Relaxed structures from a DFT study of the coincidence interface of Ru(0001) with N-terminated wurtzite AlN(000-1)

They can include metastable forms and reference structures, such as a clean host or a free molecule. Learned potentials proposed many of the starting structures, and made any amorphous part.

A periodic cell (Al36N36Ru83), relaxed in r2SCAN with the first 30 atoms held:
155
Lattice="8.1129 4.684 0 -8.1129 4.684 0 0 0 25.2926" pbc="T T T"
Ru 0.454 0.797 1.28
Ru -3.598 3.129 1.252
Ru -0.901 3.12 1.28
Ru 1.81 3.129 1.252
Ru 4.507 3.12 1.28
Ru -4.94 5.469 1.28
Ru -2.25 5.481 1.28
Ru 0.469 5.469 1.28
Ru 3.158 5.481 1.28
Ru 5.878 5.469 1.28
Ru -0.894 7.813 1.252
Ru 1.803 7.804 1.28
N 0.905 1.561 23.453
N -1.789 3.129 23.453
N 3.62 3.129 23.453
N -4.504 4.696 23.453
N 0.905 4.696 23.453
N 6.314 4.696 23.453
N -1.799 6.245 23.453
N 3.61 6.245 23.453
N 0.916 7.813 23.453
Al -2.707 1.585 24.075
Al 2.702 1.585 24.075
Al -5.381 3.128 24.075
Al 0.028 3.128 24.075
Al -2.707 4.673 24.075
Al 2.701 4.673 24.075
Al -0.003 6.269 24.075
Al -2.677 7.812 24.075
Al -0.003 9.357 24.075
Ru -0.894 1.568 3.364
Ru 1.835 1.571 3.359
Ru -4.959 3.888 3.359
Ru -2.261 3.927 3.359
Ru 0.449 3.886 3.359
Ru 3.147 3.929 3.359
Ru 5.86 3.886 3.354
Ru -3.599 6.251 3.364
Ru -0.87 6.257 3.354
Ru 1.81 6.251 3.364
Ru 4.537 6.255 3.359
Ru 0.441 8.611 3.354
Ru 0.462 0.792 5.475
Ru -3.598 3.129 5.48
Ru -0.902 3.129 5.479
Ru 1.81 3.129 5.48
Ru 4.507 3.13 5.475
Ru -4.946 5.464 5.479
Ru -2.24 5.478 5.474
Ru 0.461 5.464 5.475
Ru 3.166 5.478 5.479
Ru 5.87 5.462 5.474
Ru -0.894 7.813 5.495
Ru 1.801 7.814 5.474
Ru -0.894 1.566 7.638
Ru 1.811 1.57 7.626
Ru -4.95 3.91 7.624
Ru -2.246 3.908 7.624
Ru 0.459 3.907 7.626
Ru 3.16 3.909 7.626
Ru 5.864 3.911 7.625
Ru -0.894 6.248 7.625
Ru -3.597 6.252 7.638
Ru 1.809 6.252 7.638
Ru 4.514 6.252 7.624
Ru 0.461 8.595 7.625
Ru 0.453 0.775 9.777
Ru -3.598 3.129 9.783
Ru -0.885 3.125 9.785
Ru 1.81 3.129 9.783
Ru 4.527 3.13 9.777
Ru -4.952 5.481 9.785
Ru -2.251 5.467 9.77
Ru 0.451 5.481 9.777
Ru 3.155 5.464 9.785
Ru 5.866 5.477 9.77
Ru -0.894 7.813 9.781
Ru 1.816 7.81 9.77
Ru -0.895 1.551 11.918
Ru 1.779 1.557 11.896
Ru -4.942 3.945 11.894
Ru -2.22 3.884 11.894
Ru 0.465 3.942 11.896
Ru 3.187 3.887 11.896
Ru 5.914 3.927 11.897
Ru 4.479 6.241 11.894
Ru -3.584 6.259 11.918
Ru -0.933 6.283 11.897
Ru 1.797 6.26 11.918
Ru 0.45 8.544 11.897
Ru -3.598 3.129 13.896
Ru 1.81 3.129 13.906
Ru 0.331 0.556 13.953
Ru -0.732 3.132 13.957
Ru 4.778 3.134 13.953
Ru -2.332 5.328 13.968
Ru 3.084 5.328 13.957
Ru -5.035 5.609 13.957
Ru 5.786 5.617 13.968
Ru 0.322 5.697 13.953
Ru 1.977 7.81 13.968
N 0.017 0.03 15.999
N -2.685 1.553 16.028
N -0.01 3.123 16.018
N 5.391 3.125 15.999
N -2.691 4.707 16.028
N 2.716 4.708 16.018
N -5.388 6.239 16.018
N 0.023 6.231 15.999
N 2.694 7.81 16.028
Al 0.912 1.569 16.57
Al -1.799 3.129 16.58
Al 3.61 3.131 16.57
Al -4.498 4.686 16.58
Al 0.908 4.687 16.57
Al 6.328 4.668 16.551
Al -1.782 6.271 16.551
Al 3.615 6.254 16.58
Al 0.884 7.815 16.551
N 0.913 1.572 18.48
N -1.8 3.129 18.484
N 3.607 3.13 18.48
N -4.498 4.686 18.484
N 0.911 4.685 18.48
N 6.321 4.683 18.469
N -1.791 6.258 18.469
N 3.616 6.255 18.484
N 0.901 7.813 18.469
Al 0.007 0.006 19.054
Al -2.694 1.562 19.056
Al 2.713 1.567 19.06
Al -5.407 3.129 19.056
Al 0.007 3.128 19.06
Al 5.416 3.129 19.054
Al -2.694 4.695 19.056
Al 2.711 4.691 19.06
Al 0.008 6.251 19.054
N 0.007 0.005 20.961
N -2.697 1.567 20.963
N 2.711 1.569 20.965
N -5.402 3.129 20.963
N 0.009 3.128 20.965
N 5.417 3.129 20.961
N -2.697 4.691 20.963
N 2.711 4.689 20.965
N 0.007 6.253 20.961
Al 0.907 1.564 21.545
Al -1.793 3.129 21.544
Al 3.616 3.129 21.545
Al -4.501 4.692 21.544
Al 0.907 4.693 21.545
Al 6.316 4.692 21.544
Al -1.797 6.25 21.544
Al 3.612 6.249 21.544
Al 0.911 7.813 21.544

A periodic cell (Al36N36Ru83), relaxed in r2SCAN with the first 30 atoms held:
155
Lattice="8.1129 4.684 0 -8.1129 4.684 0 0 0 25.2926" pbc="T T T"
Ru 0.454 0.797 1.28
Ru -3.598 3.129 1.252
Ru -0.901 3.12 1.28
Ru 1.81 3.129 1.252
Ru 4.508 3.12 1.28
Ru -4.939 5.469 1.28
Ru -2.25 5.481 1.28
Ru 0.469 5.469 1.28
Ru 3.159 5.481 1.28
Ru 5.878 5.469 1.28
Ru -0.894 7.813 1.252
Ru 1.803 7.804 1.28
N 0.906 1.561 23.453
N -1.788 3.129 23.453
N 3.62 3.129 23.453
N -4.503 4.696 23.453
N 0.905 4.696 23.453
N 6.314 4.696 23.453
N -1.799 6.245 23.453
N 3.61 6.245 23.453
N 0.916 7.813 23.453
Al -2.707 1.585 24.075
Al 2.702 1.585 24.075
Al -5.381 3.128 24.075
Al 0.028 3.128 24.075
Al -2.707 4.673 24.075
Al 2.701 4.673 24.075
Al -0.002 6.269 24.075
Al -2.676 7.812 24.075
Al -0.003 9.357 24.075
Ru -0.881 1.591 3.363
Ru 1.846 1.593 3.359
Ru -4.946 3.91 3.362
Ru 0.463 3.909 3.361
Ru 5.871 3.909 3.361
Ru -2.247 3.95 3.36
Ru 3.161 3.951 3.356
Ru -3.586 6.272 3.364
Ru -0.859 6.278 3.359
Ru 1.825 6.273 3.359
Ru 4.548 6.277 3.357
Ru 0.456 8.635 3.361
Ru 0.488 0.838 5.479
Ru -3.575 3.173 5.478
Ru -0.877 3.175 5.482
Ru 1.834 3.176 5.48
Ru 4.53 3.174 5.474
Ru -4.925 5.504 5.481
Ru -2.216 5.521 5.479
Ru 0.485 5.505 5.475
Ru 3.192 5.522 5.495
Ru 5.893 5.506 5.477
Ru -0.871 7.859 5.483
Ru 1.826 7.857 5.478
Ru -0.853 1.636 7.628
Ru 1.848 1.635 7.625
Ru -4.913 3.978 7.645
Ru -2.209 3.981 7.628
Ru 0.5 3.984 7.644
Ru 3.201 3.979 7.626
Ru 5.905 3.979 7.641
Ru -3.56 6.317 7.625
Ru -0.858 6.319 7.628
Ru 1.845 6.323 7.627
Ru 4.551 6.323 7.629
Ru 0.497 8.665 7.627
Ru 0.509 0.883 9.781
Ru -3.546 3.223 9.78
Ru -0.827 3.224 9.781
Ru 1.869 3.234 9.781
Ru 4.576 3.222 9.761
Ru -4.902 5.578 9.794
Ru -2.203 5.559 9.788
Ru 0.51 5.576 9.778
Ru 3.208 5.562 9.792
Ru 5.915 5.573 9.771
Ru -0.846 7.904 9.787
Ru 1.869 7.898 9.787
Ru -0.82 1.69 11.898
Ru 1.855 1.71 11.905
Ru -2.146 3.996 11.892
Ru 3.268 4.047 11.905
Ru -4.885 4.051 11.914
Ru 0.554 4.07 11.913
Ru 5.923 4.053 11.907
Ru 1.895 6.344 11.936
Ru -3.553 6.366 11.914
Ru -0.866 6.364 11.914
Ru 4.527 6.354 11.9
Ru 0.54 8.692 11.878
Ru 0.463 0.79 13.922
Ru -3.519 3.25 13.918
Ru -2.278 5.443 13.937
Ru 5.844 5.703 13.929
Ru -0.781 7.993 13.92
Ru -0.621 3.222 13.975
Ru 4.736 3.179 13.992
Ru 2.062 3.587 13.977
Ru 0.387 5.689 14
Ru -5.012 5.78 14.002
Ru 2.004 7.915 13.954
N -0.102 2.993 16.042
N 2.586 4.467 15.954
N -2.761 4.584 15.983
N 5.338 6.114 15.974
N -2.789 7.695 16.049
N 2.631 7.666 15.973
N -0.063 9.253 15.958
N -5.447 6.079 16.074
N -0.033 6.11 16.068
Al 3.504 6.055 16.447
Al 0.849 1.45 16.575
Al -1.888 3.002 16.564
Al 3.53 2.977 16.59
Al -4.557 4.535 16.574
Al 0.827 4.536 16.593
Al 6.244 4.576 16.555
Al -1.852 6.141 16.583
Al 0.847 7.689 16.567
N 3.55 6.137 18.407
N 0.857 1.474 18.477
N -1.862 3.035 18.473
N 3.56 3.029 18.494
N -4.542 4.576 18.48
N 0.854 4.588 18.496
N 6.273 4.598 18.465
N -1.845 6.16 18.484
N 0.857 7.728 18.472
Al 5.349 6.157 19.034
Al 2.668 7.703 19.04
Al -0.052 3.035 19.061
Al -2.744 4.6 19.065
Al 2.662 4.596 19.054
Al -5.447 6.15 19.057
Al -0.037 6.164 19.057
Al -2.745 7.728 19.057
Al -0.042 9.287 19.062
N 5.38 6.199 20.948
N -0.023 3.074 20.964
N -2.724 4.638 20.966
N 2.684 4.638 20.961
N -5.43 6.196 20.962
N -0.02 6.203 20.962
N -2.721 7.763 20.962
N 2.687 7.753 20.952
N -0.022 9.321 20.964
Al 0.882 1.517 21.547
Al -1.822 3.079 21.544
Al 3.591 3.08 21.542
Al -4.527 4.641 21.543
Al 0.881 4.645 21.542
Al 6.288 4.648 21.543
Al -1.821 6.204 21.546
Al 3.585 6.199 21.548
Al 0.889 7.765 21.543

A periodic cell (Al36N36Ru83), relaxed in r2SCAN with the first 30 atoms held:
155
Lattice="8.1129 4.684 0 -8.1129 4.684 0 0 0 25.2926" pbc="T T T"
Ru 0.454 0.797 1.28
Ru -3.598 3.129 1.252
Ru -0.901 3.12 1.28
Ru 1.81 3.129 1.252
Ru 4.508 3.12 1.28
Ru -4.939 5.469 1.28
Ru -2.25 5.481 1.28
Ru 0.469 5.469 1.28
Ru 3.159 5.481 1.28
Ru 5.878 5.469 1.28
Ru -0.894 7.813 1.252
Ru 1.803 7.804 1.28
N 0.906 1.561 23.453
N -1.788 3.129 23.453
N 3.62 3.129 23.453
N -4.503 4.696 23.453
N 0.905 4.696 23.453
N 6.314 4.696 23.453
N -1.799 6.245 23.453
N 3.61 6.245 23.453
N 0.916 7.813 23.453
Al -2.707 1.585 24.075
Al 2.702 1.585 24.075
Al -5.381 3.128 24.075
Al 0.028 3.128 24.075
Al -2.707 4.673 24.075
Al 2.701 4.673 24.075
Al -0.002 6.269 24.075
Al -2.676 7.812 24.075
Al -0.003 9.357 24.075
Ru -0.892 1.569 3.357
Ru 1.835 1.574 3.354
Ru -4.957 3.891 3.354
Ru -2.259 3.931 3.36
Ru 0.451 3.893 3.36
Ru 3.15 3.931 3.359
Ru 5.861 3.892 3.355
Ru -3.598 6.254 3.363
Ru -0.868 6.26 3.353
Ru 1.813 6.255 3.357
Ru 4.541 6.258 3.36
Ru 0.445 8.615 3.363
Ru 0.469 0.802 5.478
Ru -3.596 3.136 5.479
Ru -0.898 3.136 5.476
Ru 1.813 3.135 5.477
Ru 4.51 3.137 5.475
Ru -4.948 5.469 5.486
Ru -2.236 5.485 5.475
Ru 0.465 5.474 5.485
Ru 3.171 5.486 5.475
Ru 5.876 5.47 5.486
Ru -0.891 7.818 5.48
Ru 1.807 7.82 5.477
Ru -0.881 1.581 7.625
Ru 1.814 1.58 7.63
Ru -4.949 3.916 7.63
Ru -2.241 3.921 7.621
Ru 0.466 3.923 7.627
Ru 3.168 3.923 7.619
Ru 5.872 3.917 7.63
Ru -3.592 6.261 7.619
Ru -0.889 6.262 7.627
Ru 1.82 6.268 7.626
Ru 4.521 6.263 7.631
Ru 0.466 8.607 7.639
Ru 0.464 0.757 9.761
Ru -3.589 3.144 9.778
Ru -0.878 3.148 9.77
Ru 4.518 3.136 9.763
Ru 1.822 3.152 9.771
Ru -4.942 5.492 9.784
Ru -2.248 5.473 9.769
Ru 0.477 5.506 9.778
Ru 3.167 5.478 9.777
Ru 5.884 5.498 9.77
Ru -0.859 7.846 9.75
Ru 1.789 7.849 9.768
Ru 1.791 1.545 11.876
Ru -0.854 1.553 11.896
Ru -2.209 3.894 11.889
Ru 3.208 3.9 11.894
Ru -4.958 3.96 11.894
Ru 0.479 3.954 11.886
Ru 5.902 3.962 11.857
Ru -3.569 6.276 11.915
Ru -0.893 6.266 11.869
Ru 1.817 6.299 11.925
Ru 4.496 6.255 11.886
Ru -0.79 7.851 13.748
Ru 0.43 0.552 13.878
Ru -3.583 3.133 13.894
Ru 1.835 3.135 13.893
Ru -5.006 5.628 13.946
Ru 5.818 5.612 13.939
Ru -0.715 3.125 13.952
Ru 4.735 3.15 13.97
Ru -2.299 5.342 13.958
Ru 3.104 5.348 13.957
Ru 0.392 5.609 13.95
Ru 1.946 7.87 13.995
N -0.003 0.007 16.031
N -2.69 1.555 16.018
N -0.02 3.122 16.016
N 5.367 3.125 16.042
N -2.699 4.71 16.016
N 2.705 4.705 16.021
N -5.406 6.237 16.016
N 0.014 6.226 16.021
N 2.681 7.801 16.007
Al 0.89 1.556 16.551
Al -1.809 3.13 16.571
Al 3.586 3.125 16.58
Al -4.508 4.687 16.563
Al 0.901 4.678 16.579
Al 6.307 4.676 16.569
Al 3.613 6.248 16.572
Al -1.799 6.266 16.567
Al 0.88 7.803 16.582
N 0.902 1.568 18.472
N -1.809 3.128 18.479
N 3.594 3.126 18.487
N -4.507 4.68 18.473
N 0.903 4.68 18.485
N 6.31 4.682 18.481
N -1.799 6.254 18.479
N 3.609 6.254 18.479
N 0.899 7.807 18.485
Al 0 0.006 19.055
Al -2.701 1.563 19.059
Al 2.7 1.561 19.057
Al -5.409 3.126 19.063
Al -0.001 3.122 19.058
Al 5.405 3.126 19.058
Al -2.704 4.691 19.057
Al 2.704 4.689 19.063
Al 0 6.244 19.062
N 0.003 0.003 20.962
N -2.701 1.567 20.964
N 2.706 1.565 20.963
N -5.404 3.127 20.965
N 0.004 3.126 20.964
N 5.412 3.127 20.964
N -2.702 4.688 20.962
N 2.707 4.689 20.966
N 0.002 6.25 20.966
Al 0.903 1.562 21.545
Al -1.797 3.127 21.545
Al 3.612 3.126 21.544
Al -4.505 4.691 21.546
Al 0.903 4.69 21.546
Al 6.312 4.69 21.544
Al -1.801 6.248 21.546
Al 3.609 6.247 21.547
Al 0.907 7.811 21.545

A periodic cell (Al36N36Ru85), relaxed in r2SCAN with the first 30 atoms held:
157
Lattice="8.1129 4.684 0 -8.1129 4.684 0 0 0 25.2926" pbc="T T T"
Ru 0.454 0.797 1.28
Ru -3.598 3.129 1.252
Ru -0.901 3.12 1.28
Ru 1.81 3.129 1.252
Ru 4.508 3.12 1.28
Ru -4.939 5.469 1.28
Ru -2.25 5.481 1.28
Ru 0.469 5.469 1.28
Ru 3.159 5.481 1.28
Ru 5.878 5.469 1.28
Ru -0.894 7.813 1.252
Ru 1.803 7.804 1.28
N 0.906 1.561 23.453
N -1.788 3.129 23.453
N 3.62 3.129 23.453
N -4.503 4.696 23.453
N 0.905 4.696 23.453
N 6.314 4.696 23.453
N -1.799 6.245 23.453
N 3.61 6.245 23.453
N 0.916 7.813 23.453
Al -2.707 1.585 24.075
Al 2.702 1.585 24.075
Al -5.381 3.128 24.075
Al 0.028 3.128 24.075
Al -2.707 4.673 24.075
Al 2.701 4.673 24.075
Al -0.002 6.269 24.075
Al -2.676 7.812 24.075
Al -0.003 9.357 24.075
Ru -0.909 1.593 3.348
Ru 1.818 1.597 3.34
Ru -4.975 3.911 3.343
Ru 0.435 3.911 3.343
Ru 5.842 3.911 3.343
Ru -2.276 3.952 3.344
Ru 3.133 3.951 3.338
Ru -3.614 6.276 3.346
Ru -0.887 6.281 3.343
Ru 1.796 6.274 3.347
Ru 4.522 6.28 3.344
Ru 0.427 8.636 3.342
Ru 0.437 0.841 5.448
Ru -3.626 3.176 5.449
Ru -0.931 3.179 5.448
Ru -4.976 5.514 5.445
Ru -2.271 5.526 5.449
Ru 5.841 5.508 5.449
Ru -0.925 7.861 5.449
Ru 1.77 7.86 5.448
Ru 1.782 3.177 5.456
Ru 4.474 3.179 5.453
Ru 0.432 5.508 5.451
Ru 3.139 5.522 5.452
Ru -0.94 1.643 7.583
Ru 1.765 1.646 7.593
Ru -5.001 3.985 7.571
Ru -2.292 3.991 7.584
Ru 0.415 3.976 7.59
Ru 3.115 3.982 7.595
Ru 5.814 3.976 7.588
Ru -3.647 6.333 7.591
Ru -0.939 6.326 7.586
Ru 1.764 6.325 7.588
Ru 4.47 6.324 7.589
Ru 0.405 8.673 7.582
Ru 0.394 0.893 9.718
Ru -3.668 3.249 9.691
Ru -0.95 3.225 9.719
Ru -5.01 5.582 9.713
Ru -2.316 5.587 9.719
Ru 0.372 5.56 9.701
Ru 3.095 5.563 9.723
Ru 5.825 5.553 9.7
Ru -0.965 7.906 9.728
Ru 1.754 7.933 9.695
Ru 1.744 3.224 9.751
Ru 4.458 3.226 9.756
Ru 4.498 6.397 11.74
Ru -0.986 1.667 11.841
Ru -2.338 4.036 11.802
Ru -5.031 4.073 11.818
Ru 1.669 6.405 11.752
Ru 0.399 8.703 11.81
Ru 1.722 1.676 11.861
Ru 0.372 4.035 11.855
Ru 3.09 4.001 11.863
Ru 5.798 4.026 11.886
Ru -0.969 6.347 11.855
Ru -3.679 6.383 11.888
Ru 3.086 5.969 13.657
Ru -1.115 3.245 13.847
Ru 0.296 0.734 13.906
Ru -3.692 3.329 13.865
Ru -2.338 5.451 13.91
Ru 0.387 5.671 13.943
Ru 5.696 5.692 13.925
Ru -0.822 7.906 13.874
Ru 1.821 8.006 13.921
Ru 1.222 3.017 14.009
Ru -5.088 5.719 13.967
Ru 4.882 3.057 14.078
Ru 3 4.081 14.74
N 0.113 3.001 15.995
N -2.601 4.569 15.992
N 2.769 7.675 16.004
N 0.07 9.262 15.994
N -5.291 6.102 16.114
N 0.121 6.087 16.075
N 5.486 6.103 16.065
N -2.609 7.659 16.154
Al 1.004 1.427 16.597
Al -1.716 2.987 16.571
Al -4.412 4.542 16.583
N 2.815 4.501 16.608
Al 6.389 4.567 16.607
Al -1.68 6.106 16.61
Al 0.973 7.684 16.588
Al 0.94 4.555 16.717
Al 3.701 6.158 16.669
Al 3.77 2.869 16.853
N 0.968 1.477 18.504
N -1.728 3.036 18.477
N -4.432 4.581 18.5
N 6.379 4.596 18.519
N -1.726 6.15 18.516
N 0.961 7.726 18.497
N 0.925 4.592 18.593
N 3.689 6.201 18.561
N 3.707 2.97 18.685
Al 0.052 3.028 19.116
Al -2.636 4.596 19.084
Al 2.773 4.598 19.052
Al -5.355 6.118 19.137
Al 0.059 6.171 19.112
Al 5.483 6.171 19.096
Al -2.599 7.714 19.141
Al 2.763 7.734 19.103
Al 0.061 9.289 19.088
N 0.035 3.068 20.999
N -2.664 4.635 20.98
N 2.745 4.64 20.974
N -5.381 6.181 21.014
N 0.039 6.211 20.997
N 5.455 6.205 20.987
N -2.642 7.762 21.018
N 2.739 7.766 20.991
N 0.04 9.323 20.981
Al 3.646 3.082 21.544
Al 0.943 4.646 21.55
Al 3.639 6.199 21.55
Al 0.931 1.512 21.572
Al -1.765 3.082 21.568
Al -4.47 4.638 21.57
Al 6.351 4.651 21.567
Al -1.762 6.197 21.571
Al 0.94 7.77 21.566

A periodic cell (Al36N36Ru85), relaxed in r2SCAN with the first 30 atoms held:
157
Lattice="8.1129 4.684 0 -8.1129 4.684 0 0 0 25.2926" pbc="T T T"
Ru 0.454 0.797 1.28
Ru -3.598 3.129 1.252
Ru -0.901 3.12 1.28
Ru 1.81 3.129 1.252
Ru 4.508 3.12 1.28
Ru -4.939 5.469 1.28
Ru -2.25 5.481 1.28
Ru 0.469 5.469 1.28
Ru 3.159 5.481 1.28
Ru 5.878 5.469 1.28
Ru -0.894 7.813 1.252
Ru 1.803 7.804 1.28
N 0.906 1.561 23.453
N -1.788 3.129 23.453
N 3.62 3.129 23.453
N -4.503 4.696 23.453
N 0.905 4.696 23.453
N 6.314 4.696 23.453
N -1.799 6.245 23.453
N 3.61 6.245 23.453
N 0.916 7.813 23.453
Al -2.707 1.585 24.075
Al 2.702 1.585 24.075
Al -5.381 3.128 24.075
Al 0.028 3.128 24.075
Al -2.707 4.673 24.075
Al 2.701 4.673 24.075
Al -0.002 6.269 24.075
Al -2.676 7.812 24.075
Al -0.003 9.357 24.075
Ru -0.867 1.569 3.347
Ru 1.862 1.573 3.342
Ru -4.929 3.888 3.34
Ru -2.234 3.929 3.343
Ru 0.479 3.888 3.343
Ru 3.176 3.93 3.343
Ru 5.887 3.889 3.344
Ru -3.569 6.252 3.348
Ru -0.843 6.256 3.344
Ru 1.839 6.253 3.346
Ru 4.565 6.257 3.338
Ru 0.472 8.614 3.343
Ru 0.518 0.799 5.448
Ru 1.866 3.132 5.449
Ru 4.558 3.133 5.45
Ru -4.894 5.462 5.448
Ru -2.185 5.478 5.448
Ru 0.517 5.465 5.449
Ru -0.841 7.814 5.449
Ru 1.859 7.814 5.445
Ru -3.544 3.129 5.456
Ru -0.85 3.133 5.451
Ru 3.225 5.482 5.453
Ru 5.922 5.466 5.452
Ru -0.81 1.572 7.588
Ru 1.904 1.574 7.582
Ru -4.862 3.91 7.594
Ru -2.169 3.914 7.59
Ru 0.544 3.912 7.586
Ru 3.244 3.923 7.588
Ru 5.949 3.912 7.589
Ru -3.512 6.255 7.583
Ru -0.802 6.251 7.584
Ru 1.903 6.253 7.591
Ru 4.599 6.257 7.595
Ru 0.547 8.6 7.571
Ru 0.587 0.776 9.695
Ru 1.923 3.144 9.728
Ru 4.604 3.125 9.7
Ru -0.776 3.16 9.701
Ru -4.83 5.474 9.718
Ru -2.138 5.472 9.719
Ru 0.591 5.474 9.719
Ru 5.977 5.484 9.723
Ru -0.757 7.814 9.691
Ru 1.934 7.81 9.713
Ru -3.486 3.139 9.751
Ru 3.272 5.472 9.756
Ru 5.998 3.851 11.739
Ru -0.693 1.613 11.751
Ru 1.932 1.565 11.81
Ru -3.469 6.282 11.841
Ru -0.742 6.268 11.803
Ru 0.638 8.582 11.818
Ru -4.815 3.932 11.861
Ru -2.097 3.922 11.855
Ru 0.575 3.927 11.855
Ru 3.295 3.911 11.886
Ru 1.961 6.256 11.888
Ru 4.627 6.269 11.863
Ru 6.333 5.289 13.656
Ru -2.038 5.605 13.847
Ru 0.617 0.681 13.922
Ru 1.851 3.022 13.874
Ru -0.688 3.091 13.942
Ru 4.789 3.167 13.925
Ru -4.918 5.639 13.907
Ru 0.484 5.561 13.91
Ru -0.677 7.795 13.865
Ru -3.405 3.695 14.01
Ru 2.092 7.808 13.967
Ru 2.915 5.19 14.078
Ru 4.743 6.307 14.74
N 2.583 1.569 15.995
N -2.86 4.663 15.995
N 7.973 4.709 16.006
N -0.145 6.229 15.993
N -0.191 3.113 16.075
N 5.253 3.143 16.065
N 2.527 7.792 16.114
N 2.535 4.691 16.154
Al 0.765 1.576 16.589
Al 3.471 3.128 16.607
Al -4.669 4.678 16.598
Al 0.725 4.662 16.61
Al -1.958 6.253 16.571
N 5.201 6.257 16.608
Al 0.737 7.811 16.584
Al -1.928 3.17 16.717
Al 6.193 4.66 16.668
Al 3.309 6.245 16.853
N 0.808 1.565 18.497
N 3.501 3.123 18.519
N -4.608 4.684 18.505
N 0.787 4.68 18.516
N -1.91 6.24 18.477
N 0.781 7.809 18.5
N -1.888 3.164 18.593
N 6.236 4.649 18.561
N 3.429 6.25 18.685
Al 2.611 1.563 19.088
Al -0.088 3.124 19.112
Al 5.313 3.111 19.096
Al -2.806 4.702 19.116
Al 2.577 4.654 19.142
Al 8.027 4.685 19.103
Al -0.104 6.245 19.084
Al 5.306 6.244 19.052
Al 2.573 7.839 19.138
N 2.651 1.565 20.981
N -0.044 3.122 20.997
N 5.357 3.118 20.987
N -2.763 4.697 20.999
N 2.64 4.668 21.018
N 8.067 4.689 20.991
N 5.356 6.248 20.974
N -0.056 6.251 20.98
N 2.641 7.83 21.014
Al -1.851 3.121 21.55
Al 6.259 4.694 21.55
Al 3.556 6.247 21.544
Al 0.857 1.562 21.566
Al 3.563 3.119 21.567
Al -4.559 4.698 21.572
Al 0.845 4.688 21.571
Al -1.851 6.248 21.568
Al 0.849 7.813 21.57
